Relaxed surfaces of FeMn2N3 (I4/mmm)

Miller indices refer to the conventional cell with roughly a = 3.0 Å, c = 12.5 Å. A slab's termination, or an adsorbate's site, needn't be the most stable one. Unless it was free, the lattice is the bulk crystal's, which may come from another functional.

A (001) slab (2 Fe, 4 Mn and 6 N atoms), relaxed in RPBE:
12
Lattice="2.9668 0 0 0 2.9668 0 0 0 24.6029" pbc="T T F"
N 0 0 7.139
Mn 1.483 1.483 7.261
Fe 0 0 9.101
N 1.483 1.483 9.248
N 0 0 11.247
Mn 1.483 1.483 11.272
Mn 0 0 13.33
N 1.483 1.483 13.356
N 0 0 15.355
Fe 1.483 1.483 15.502
Mn 0 0 17.341
N 1.483 1.483 17.464

A (001) slab with H added as an adsorbate (8 Fe, 1 H, 16 Mn and 24 N atoms, net moment 1.1 μB), relaxed in RPBE with the first 32 atoms held:
49
Lattice="5.9336 0 0 0 5.9336 0 0 0 24.6029" pbc="T T F"
N 0 0 5.889
N 2.967 0 5.889
N 0 2.967 5.889
N 2.967 2.967 5.889
Mn 1.483 1.483 6.011
Mn 4.45 1.483 6.011
Mn 1.483 4.45 6.011
Mn 4.45 4.45 6.011
Fe 0 0 7.851
Fe 2.967 0 7.851
Fe 0 2.967 7.851
Fe 2.967 2.967 7.851
N 1.483 1.483 7.998
N 4.45 1.483 7.998
N 1.483 4.45 7.998
N 4.45 4.45 7.998
N 0 0 9.997
N 2.967 0 9.997
Mn 1.483 1.483 10.022
Mn 4.45 1.483 10.022
N 0 2.967 9.997
N 2.967 2.967 9.997
Mn 1.483 4.45 10.022
Mn 4.45 4.45 10.022
Mn 0 0 12.08
Mn 2.967 0 12.08
N 1.483 1.483 12.106
N 4.45 1.483 12.106
Mn 0 2.967 12.08
Mn 2.967 2.967 12.08
N 1.483 4.45 12.106
N 4.45 4.45 12.106
Fe 1.483 1.483 14.048
N 2.989 2.989 14.145
N 5.911 2.989 14.145
N 2.989 5.911 14.145
N 5.911 5.911 14.145
Fe 4.45 1.483 14.24
Fe 1.483 4.45 14.24
Fe 4.45 4.45 14.226
N 4.45 1.483 16.234
Mn 2.989 2.989 16.159
Mn 5.911 2.989 16.159
N 1.483 4.45 16.234
N 4.45 4.45 16.211
Mn 2.989 5.911 16.159
Mn 5.911 5.911 16.159
N 1.483 1.483 16.674
H 1.483 1.483 17.707

A (001) slab (8 Fe, 16 Mn and 24 N atoms, net moment 0.3 μB), relaxed in RPBE with the first 32 atoms held:
48
Lattice="5.9336 0 0 0 5.9336 0 0 0 24.6029" pbc="T T F"
N 0 0 5.889
N 2.967 0 5.889
N 0 2.967 5.889
N 2.967 2.967 5.889
Mn 1.483 1.483 6.011
Mn 4.45 1.483 6.011
Mn 1.483 4.45 6.011
Mn 4.45 4.45 6.011
Fe 0 0 7.851
Fe 2.967 0 7.851
Fe 0 2.967 7.851
Fe 2.967 2.967 7.851
N 1.483 1.483 7.998
N 4.45 1.483 7.998
N 1.483 4.45 7.998
N 4.45 4.45 7.998
N 0 0 9.997
N 2.967 0 9.997
Mn 1.483 1.483 10.022
Mn 4.45 1.483 10.022
N 0 2.967 9.997
N 2.967 2.967 9.997
Mn 1.483 4.45 10.022
Mn 4.45 4.45 10.022
Mn 0 0 12.08
Mn 2.967 0 12.08
N 1.483 1.483 12.106
N 4.45 1.483 12.106
Mn 0 2.967 12.08
Mn 2.967 2.967 12.08
N 1.483 4.45 12.106
N 4.45 4.45 12.106
N 3.009 3.009 14.105
N 5.892 3.009 14.105
N 3.009 5.892 14.105
N 5.892 5.892 14.105
Fe 4.45 1.483 14.24
Fe 1.483 4.45 14.24
Fe 4.45 4.45 14.216
Fe 1.483 1.483 14.28
Mn 2.972 2.972 16.095
Mn 5.928 2.972 16.095
Mn 2.972 5.928 16.095
Mn 5.928 5.928 16.095
N 1.483 1.483 16.231
N 4.45 1.483 16.208
N 1.483 4.45 16.208
N 4.45 4.45 16.217

A (001) slab with OH added as an adsorbate (8 Fe, 1 H, 16 Mn, 24 N and 1 O atoms), relaxed in RPBE with the first 32 atoms held:
50
Lattice="5.9336 0 0 0 5.9336 0 0 0 24.6029" pbc="T T F"
N 0 0 5.889
N 2.967 0 5.889
N 0 2.967 5.889
N 2.967 2.967 5.889
Mn 1.483 1.483 6.011
Mn 4.45 1.483 6.011
Mn 1.483 4.45 6.011
Mn 4.45 4.45 6.011
Fe 0 0 7.851
Fe 2.967 0 7.851
Fe 0 2.967 7.851
Fe 2.967 2.967 7.851
N 1.483 1.483 7.998
N 4.45 1.483 7.998
N 1.483 4.45 7.998
N 4.45 4.45 7.998
N 0 0 9.997
N 2.967 0 9.997
Mn 1.483 1.483 10.022
Mn 4.45 1.483 10.022
N 0 2.967 9.997
N 2.967 2.967 9.997
Mn 1.483 4.45 10.022
Mn 4.45 4.45 10.022
Mn 0 0 12.08
Mn 2.967 0 12.08
N 1.483 1.483 12.106
N 4.45 1.483 12.106
Mn 0 2.967 12.08
Mn 2.967 2.967 12.08
N 1.483 4.45 12.106
N 4.45 4.45 12.106
N 3.006 3.006 14.098
N 5.908 2.998 14.095
N 2.999 5.909 14.095
Fe 4.457 1.503 14.216
Fe 4.441 4.44 14.205
Fe 1.503 4.457 14.217
N 5.886 5.886 14.185
Fe 1.389 1.388 14.277
N 4.436 1.494 16.143
Mn 2.961 2.961 16.094
Mn 5.928 2.982 16.072
N 1.495 4.437 16.144
Mn 2.982 5.928 16.071
N 1.481 1.481 16.216
N 4.44 4.441 16.153
Mn 0 0 16.398
O 5.848 5.847 18.244
H 0.541 0.517 18.678
